Relaxed structures from a DFT study of Mg on Al's site next to O on N's site in AlN (P63mc)

They can include metastable forms and reference structures, such as a clean host or a free molecule. Learned potentials proposed many of the starting structures, and made any amorphous part.

A periodic cell (Al149MgN149O), relaxed in HSEsol:
300
Lattice="15.4668 0 0 -7.7334 13.3947 0 0 0 14.8366" pbc="T T T"
Al -0.005 1.786 -0.001
Al 3.091 1.787 0
Al 6.188 1.785 -0.001
Al 12.36 1.81 0
Al -1.544 4.472 0.003
Al 1.546 4.465 0
Al 4.637 4.465 0
Al 7.728 4.47 0.001
Al -3.093 7.143 -0.001
Al -0.006 7.137 0.003
Al 3.09 7.147 -0.001
Al 6.189 7.137 0.001
Al 9.282 7.141 0
Al -4.638 9.822 0
Al 1.519 9.821 0
Al 4.655 9.774 0.004
Al 7.745 9.815 0.002
Al -6.181 12.502 0.001
Al -3.101 12.503 0.001
Al 6.236 12.513 0.004
N -0.006 1.781 1.888
N 3.089 1.786 1.89
N 6.184 1.787 1.89
N 9.279 1.788 1.892
N 12.374 1.791 1.894
N -1.546 4.466 1.893
N 1.545 4.465 1.89
N 4.637 4.468 1.89
N 7.729 4.469 1.892
N 10.826 4.466 1.89
N -3.094 7.144 1.89
N -0.002 7.141 1.893
N 6.184 7.149 1.89
N 9.278 7.145 1.89
N 3.094 7.151 1.888
N -4.642 9.823 1.89
N -1.549 9.822 1.89
N 1.543 9.819 1.894
N 4.643 9.838 1.872
N 7.733 9.822 1.89
N -6.193 12.501 1.89
N -3.1 12.503 1.892
N -0.003 12.501 1.892
N 6.174 12.49 1.872
N 3.105 12.494 2.005
Al 1.544 0.893 2.473
Al 4.639 0.894 2.471
Al 7.735 0.891 2.469
Al 10.826 0.887 2.482
Al 13.91 0.893 2.472
Al -0.003 3.571 2.472
Al 3.092 3.572 2.472
Al 6.185 3.572 2.471
Al 9.278 3.571 2.471
Al 12.372 3.573 2.474
Al -1.548 6.251 2.475
Al 1.546 6.253 2.472
Al 4.638 6.252 2.473
Al 7.732 6.252 2.474
Al 10.826 6.25 2.471
Al -3.094 8.93 2.471
Al -0.002 8.93 2.474
Al 3.088 8.938 2.472
Al 6.187 8.932 2.476
Al 9.281 8.928 2.475
Al -4.642 11.608 2.474
Al -1.547 11.61 2.471
Al 1.551 11.612 2.482
Al 4.63 11.614 2.514
Al 7.731 11.606 2.476
N 1.544 0.893 4.363
N 4.637 0.894 4.362
N 7.731 0.894 4.364
N 10.826 0.906 4.381
N 13.918 0.887 4.364
N -0.001 3.57 4.363
N 3.092 3.572 4.362
N 6.184 3.573 4.362
N 9.277 3.576 4.363
N 12.374 3.574 4.365
N -1.548 6.251 4.364
N 1.547 6.251 4.363
N 4.639 6.252 4.363
N 7.731 6.253 4.364
N 10.825 6.252 4.362
N -3.096 8.93 4.362
N -0.002 8.928 4.365
N 3.097 8.933 4.364
N 6.184 8.93 4.364
N 9.277 8.931 4.364
N -4.644 11.609 4.364
N -1.552 11.609 4.363
N 1.534 11.602 4.381
N 4.655 11.599 4.395
N 7.731 11.61 4.364
Al -0.002 1.785 4.945
Al 3.092 1.786 4.944
Al 6.185 1.786 4.942
Al 9.277 1.789 4.947
Al 12.372 1.788 4.95
Al -1.548 4.466 4.945
Al 1.546 4.465 4.944
Al 4.638 4.465 4.944
Al 7.731 4.466 4.943
Al 10.825 4.465 4.943
Al -3.095 7.144 4.944
Al -0.002 7.143 4.945
Al 3.092 7.145 4.945
Al 6.185 7.143 4.946
Al 9.279 7.144 4.945
Al -4.641 9.823 4.945
Al -1.549 9.823 4.943
Al 1.543 9.822 4.95
Al 7.732 9.823 4.948
Al -6.188 12.502 4.946
Al -3.096 12.502 4.943
Al -0.005 12.502 4.947
Al 3.09 12.503 4.93
Al 4.641 9.819 4.964
Al 6.19 12.502 4.964
N -0.001 1.786 6.835
N 3.091 1.786 6.835
N 6.183 1.787 6.833
N 9.277 1.788 6.839
N 12.375 1.787 6.842
N -1.547 4.465 6.835
N 1.546 4.465 6.835
N 4.638 4.466 6.835
N 7.731 4.466 6.834
N 10.825 4.466 6.834
N -3.095 7.144 6.835
N -0.001 7.143 6.835
N 3.092 7.143 6.835
N 6.185 7.145 6.837
N 9.279 7.144 6.836
N -4.641 9.823 6.836
N -1.549 9.822 6.834
N 1.546 9.82 6.842
N 7.732 9.823 6.839
N -6.189 12.502 6.837
N -3.096 12.502 6.834
N -0.004 12.502 6.839
N 3.094 12.501 6.833
N 4.64 9.82 6.852
N 6.188 12.502 6.852
Al 1.546 0.894 7.418
Al 4.639 0.894 7.416
Al 7.73 0.895 7.415
Al 10.824 0.891 7.415
Al 13.921 0.896 7.422
Al -0.001 3.573 7.417
Al 3.092 3.572 7.417
Al 6.185 3.572 7.416
Al 9.278 3.573 7.416
Al 12.372 3.574 7.416
Al 7.733 6.25 7.417
Al -1.548 6.251 7.416
Al 1.545 6.25 7.417
Al 4.638 6.25 7.418
Al 10.826 6.25 7.417
Al -3.094 8.93 7.417
Al -0.003 8.929 7.416
Al 3.09 8.927 7.422
Al 6.188 8.928 7.424
Al 9.281 8.929 7.418
Al -4.64 11.609 7.417
Al -1.549 11.608 7.416
Al 1.547 11.611 7.415
Al 4.635 11.611 7.423
Al 7.735 11.608 7.424
N 1.546 0.893 9.309
N 4.638 0.893 9.307
N 7.729 0.895 9.302
N 10.825 0.89 9.311
N 13.922 0.894 9.312
N -0.001 3.572 9.308
N 3.092 3.572 9.308
N 6.185 3.572 9.307
N 9.279 3.575 9.304
N 12.372 3.575 9.304
N -1.548 6.251 9.306
N 1.546 6.25 9.308
N 4.639 6.25 9.309
N 7.733 6.251 9.307
N 10.826 6.251 9.308
N -3.094 8.929 9.308
N -0.004 8.928 9.304
N 3.093 8.927 9.312
N 6.188 8.928 9.315
N 9.281 8.929 9.309
N -4.641 11.608 9.307
N -1.55 11.607 9.304
N 1.548 11.611 9.311
N 4.638 11.609 9.326
N 7.735 11.608 9.315
Al 0.001 1.789 9.891
Al 3.094 1.786 9.89
Al 6.186 1.786 9.89
Al 9.275 1.788 9.884
Al 12.372 1.79 9.884
Al -1.548 4.466 9.889
Al 1.545 4.465 9.89
Al 4.639 4.464 9.89
Al 7.733 4.464 9.889
Al 10.825 4.465 9.89
Al -3.094 7.144 9.89
Al -0.002 7.144 9.889
Al 3.091 7.141 9.891
Al 6.187 7.139 9.89
Al 9.28 7.142 9.89
Al -4.639 9.822 9.89
Al -1.548 9.823 9.89
Al 1.542 9.821 9.884
Al 4.638 9.816 9.885
Al 7.737 9.82 9.89
Al -6.183 12.503 9.89
Al -3.093 12.502 9.889
Al -0.005 12.504 9.884
Al 3.086 12.505 9.904
Al 6.191 12.505 9.885
N 0 1.786 11.783
N 3.092 1.786 11.781
N 6.183 1.787 11.78
N 9.271 1.79 11.766
N 12.38 1.793 11.766
N -1.546 4.466 11.778
N 1.546 4.465 11.781
N 4.638 4.465 11.781
N 7.73 4.466 11.779
N 10.825 4.464 11.781
N -3.094 7.144 11.78
N -0.001 7.141 11.778
N 3.093 7.143 11.783
N 6.186 7.141 11.781
N 9.279 7.143 11.78
N -4.64 9.823 11.78
N -1.547 9.823 11.781
N 1.544 9.813 11.766
N 4.642 9.818 11.789
N 7.736 9.821 11.782
N -6.185 12.503 11.781
N -3.096 12.503 11.778
N -0.009 12.507 11.766
N 3.099 12.498 11.818
N 6.191 12.501 11.789
Al 4.653 11.601 12.298
Al 1.547 0.894 12.363
Al 4.64 0.893 12.364
Al 7.733 0.892 12.363
Al 10.824 0.921 12.372
Al 13.915 0.903 12.356
Al -0.002 3.574 12.362
Al 3.092 3.572 12.363
Al 6.186 3.571 12.364
Al 9.277 3.571 12.365
Al 12.374 3.575 12.364
Al 4.639 6.249 12.363
Al 7.735 6.248 12.363
Al 10.827 6.249 12.364
Al -1.547 6.251 12.363
Al 1.543 6.25 12.362
Al -3.092 8.929 12.364
Al -0.003 8.927 12.364
Al 3.082 8.928 12.356
Al 6.195 8.921 12.357
Al 9.285 8.926 12.362
Al -4.637 11.608 12.363
Al -1.548 11.611 12.365
Al 1.52 11.596 12.372
Al 7.745 11.605 12.357
N 10.835 1.013 14.215
N 6.195 8.929 14.249
N 1.446 11.541 14.215
O 4.772 11.532 14.191
N 7.738 11.601 14.249
N 1.541 0.892 14.254
N 4.635 0.895 14.254
N 7.732 0.893 14.254
N 13.906 0.879 14.25
N -0.002 3.57 14.254
N 3.091 3.573 14.253
N 6.182 3.575 14.254
N 9.267 3.593 14.254
N 12.386 3.594 14.253
N -1.547 6.251 14.253
N 1.547 6.252 14.254
N 4.638 6.255 14.254
N 7.731 6.256 14.253
N 10.826 6.254 14.253
N -3.097 8.928 14.253
N -0.013 8.907 14.253
N 3.098 8.948 14.25
N 9.282 8.928 14.253
N -4.646 11.607 14.253
N -1.572 11.608 14.254
Al 9.285 1.799 14.831
Al 10.825 4.465 14.833
Al -1.548 9.823 14.833
Al -0.009 12.49 14.831
Mg 3.067 12.516 14.825
